Relaxed structures from a DFT study of an adatom of Al on free-standing monolayer 1T-ZrSe2

They can include metastable forms and reference structures, such as a clean host or a free molecule. Learned potentials proposed many of the starting structures, and made any amorphous part.

A slab (AlSe72Zr36, net moment 1 μB), relaxed in rev-vdW-DF2:
109
Lattice="22.6628 0 0 -11.3314 19.6266 0 0 0 19" pbc="T T F"
Se 1.897 1.093 7.105
Se 5.675 1.108 7.143
Se 9.444 1.101 7.146
Se 13.209 1.106 7.146
Se 16.983 1.092 7.102
Se 20.775 1.091 7.117
Se 0.005 4.369 7.106
Se 3.805 4.377 7.136
Se 15.078 4.38 7.137
Se 18.877 4.372 7.103
Se -1.892 7.63 7.121
Se 1.908 7.632 7.143
Se 16.977 7.631 7.146
Se -3.784 10.905 7.132
Se 0.003 10.905 7.13
Se 3.785 10.899 7.146
Se 15.099 10.898 7.145
Se 9.443 14.142 7.135
Se -5.668 14.17 7.131
Se -1.889 14.175 7.136
Se 1.89 14.172 7.133
Se 5.674 14.16 7.145
Se 13.21 14.159 7.145
Se -7.559 17.445 7.121
Se -3.774 17.448 7.131
Se -0.003 17.45 7.135
Se 3.777 17.446 7.124
Se 7.547 17.434 7.106
Se 11.335 17.435 7.105
Se 7.551 4.369 7.167
Se 11.332 4.369 7.166
Se 5.671 7.626 7.166
Se 9.443 7.632 7.181
Se 13.213 7.626 7.166
Se 7.562 10.9 7.165
Se 11.322 10.901 7.167
Zr -1.891 3.3 8.647
Zr -11.311 19.614 8.648
Zr 7.528 19.613 8.644
Zr 1.944 3.301 8.657
Zr 9.443 3.273 8.744
Zr 16.944 3.302 8.655
Zr -3.784 6.557 8.708
Zr 0.004 6.554 8.702
Zr -5.664 9.821 8.721
Zr -1.889 9.816 8.707
Zr 1.884 9.82 8.718
Zr 5.667 9.812 8.742
Zr 13.219 9.811 8.743
Zr -7.549 13.085 8.721
Zr -3.775 13.085 8.719
Zr -0.004 13.087 8.72
Zr 3.768 13.084 8.721
Zr -9.434 16.346 8.707
Zr 5.657 16.345 8.707
Zr 9.444 16.292 8.655
Zr -5.662 16.353 8.707
Zr -1.888 16.353 8.721
Zr 1.886 16.355 8.713
Zr -7.542 19.623 8.702
Zr -3.775 19.62 8.719
Zr -0.006 19.62 8.724
Zr 3.762 19.624 8.706
Zr 5.689 3.267 8.759
Zr 13.198 3.266 8.758
Zr 7.558 6.544 8.766
Zr 11.327 6.544 8.767
Zr 3.784 6.564 8.759
Zr 15.1 6.563 8.76
Zr 9.444 9.808 8.766
Zr 7.538 13.066 8.758
Zr 11.347 13.066 8.759
Se -0.007 2.178 10.298
Se 3.749 2.179 10.293
Se 7.555 2.165 10.33
Se 11.329 2.168 10.33
Se 15.136 2.181 10.295
Se 18.887 2.179 10.294
Se -1.886 5.432 10.277
Se 1.873 5.428 10.294
Se 5.66 5.448 10.336
Se 9.442 5.443 10.345
Se 13.225 5.448 10.337
Se 17.01 5.427 10.296
Se -3.771 8.717 10.301
Se -0.007 8.715 10.298
Se 3.765 8.731 10.329
Se 7.545 8.727 10.344
Se 11.339 8.728 10.345
Se 15.119 8.733 10.329
Se -5.662 11.996 10.305
Se -1.889 11.988 10.302
Se 1.885 11.994 10.305
Se 5.653 11.999 10.329
Se 9.442 12 10.335
Se 13.233 11.999 10.33
Se -7.557 15.274 10.301
Se -3.784 15.267 10.301
Se 0.002 15.266 10.304
Se 3.78 15.273 10.301
Se 7.569 15.288 10.295
Se 11.316 15.288 10.294
Se -9.457 18.547 10.276
Se -5.676 18.535 10.298
Se -1.891 18.532 10.307
Se 1.898 18.535 10.303
Se 5.685 18.548 10.277
Se 9.44 18.542 10.296
Al 20.771 1.09 11.898
